Relaxed structures: R-3m MgCN2(11-20) on Pnma GeS(100)

3 cells of MgCN2(11-20) on 5 of GeS(100), with [1-100] along [011]; the film is strained by +1.4% and −1.2% in the plane and +0.0% along its normal. The learned potential PET-MAD placed the film on the substrate, for up to three pairs of terminations. DFT then relaxed up to 6 Å on each side of the interface, with the rest of the substrate held and the rest of the film rigid, and the same atoms of each slab alone.

The strained slab of R-3m MgCN2(11-20) alone (36 C, 36 Mg and 72 N atoms), relaxed in r2SCAN+rVV10:
144
Lattice="3.6021 4.4093 0 -10.8062 8.8186 0 0 0 32" pbc="T T F"
C 0.992 2.076 7.012
N -3.027 2.604 7.033
N 0.209 3.019 7.036
C -3.811 3.546 7.012
N -4.595 4.488 7.036
N -4.229 8.483 7.033
C -5.012 9.424 7.012
N -9.032 9.952 7.033
N -5.796 10.367 7.036
Mg 0.391 5.017 7.293
Mg -4.412 6.486 7.293
Mg -9.216 7.955 7.293
Mg -1.411 2.813 8.56
Mg -2.612 8.691 8.56
Mg -7.416 10.161 8.56
C 2.791 4.282 8.723
N -1.108 4.937 8.725
N 1.887 5.099 8.728
C -2.012 5.752 8.723
N -5.911 6.405 8.725
N -2.916 6.567 8.728
C -6.815 7.221 8.723
N -7.72 8.037 8.728
N -7.112 12.284 8.725
C 0.988 2.078 10.3
N -2.877 2.763 10.297
N 0.052 2.865 10.3
C -3.814 3.548 10.3
N -4.752 4.334 10.3
N -4.078 8.641 10.297
C -5.016 9.427 10.3
N -8.881 10.11 10.297
N -5.953 10.213 10.3
Mg 0.388 5.019 10.366
Mg -4.415 6.488 10.366
Mg -9.218 7.957 10.366
Mg -1.414 2.814 11.925
N -1.082 4.966 11.949
N -5.885 6.436 11.949
Mg -2.615 8.693 11.925
Mg -7.418 10.162 11.925
N -7.086 12.315 11.949
C 2.787 4.284 11.95
N 1.855 5.072 11.953
C -2.015 5.754 11.95
N -2.948 6.541 11.952
C -6.818 7.223 11.95
N -7.751 8.011 11.952
C 0.989 2.082 13.571
N -2.928 2.717 13.57
N 0.1 2.913 13.574
C -3.814 3.552 13.571
N -4.703 4.383 13.574
Mg 0.383 5.018 13.572
Mg -4.42 6.488 13.572
Mg -9.223 7.957 13.572
N -4.129 8.596 13.57
C -5.015 9.431 13.571
N -8.932 10.066 13.57
N -5.904 10.262 13.574
Mg -1.418 2.813 15.193
C 2.79 4.287 15.193
N -1.127 4.922 15.192
N 1.901 5.118 15.196
C -2.013 5.756 15.193
N -5.93 6.391 15.192
N -2.902 6.588 15.196
C -6.816 7.226 15.193
N -7.705 8.057 15.196
Mg -2.619 8.692 15.193
Mg -7.422 10.162 15.193
N -7.131 12.271 15.192
C 0.989 2.082 16.814
N -2.928 2.717 16.814
N 0.1 2.913 16.817
C -3.814 3.552 16.814
N -4.703 4.383 16.817
Mg 0.383 5.018 16.815
Mg -4.42 6.488 16.815
Mg -9.223 7.957 16.815
N -4.129 8.596 16.814
C -5.015 9.431 16.814
N -8.932 10.066 16.814
N -5.904 10.262 16.817
Mg -1.418 2.813 18.436
C 2.79 4.287 18.436
N -1.127 4.922 18.435
N 1.901 5.118 18.439
C -2.013 5.756 18.436
N -5.93 6.391 18.435
N -2.902 6.588 18.439
C -6.816 7.226 18.436
N -7.705 8.057 18.439
Mg -2.619 8.692 18.436
Mg -7.422 10.162 18.436
N -7.131 12.271 18.435
C 0.989 2.082 20.058
N -2.928 2.717 20.057
N 0.1 2.913 20.06
C -3.814 3.552 20.058
N -4.703 4.383 20.06
Mg 0.383 5.018 20.058
Mg -4.42 6.488 20.058
Mg -9.223 7.957 20.058
N -4.129 8.596 20.057
C -5.015 9.431 20.058
N -8.932 10.066 20.057
N -5.904 10.262 20.06
Mg -1.415 2.816 21.631
Mg -2.616 8.695 21.631
Mg -7.419 10.164 21.631
C 2.785 4.287 21.694
N -1.092 4.96 21.694
N 1.858 5.082 21.698
C -2.018 5.756 21.694
N -5.895 6.43 21.694
N -2.945 6.552 21.698
C -6.821 7.226 21.694
N -7.747 8.021 21.698
N -7.096 12.309 21.694
C 0.984 2.083 23.276
N -2.925 2.73 23.271
N 0.09 2.907 23.273
C -3.819 3.553 23.276
N -4.713 4.376 23.273
N -4.125 8.609 23.271
C -5.019 9.432 23.276
N -8.928 10.079 23.271
N -5.914 10.255 23.273
Mg 0.384 5.022 23.439
Mg -4.419 6.492 23.439
Mg -9.222 7.961 23.439
Mg -1.417 2.817 24.701
Mg -2.618 8.696 24.701
Mg -7.421 10.166 24.701
C 2.785 4.287 25.006
N -1.238 4.813 24.977
N 2.002 5.227 24.97
C -2.018 5.756 25.006
N -6.04 6.283 24.977
N -2.801 6.697 24.97
C -6.821 7.226 25.006
N -7.604 8.167 24.97
N -7.241 12.162 24.977
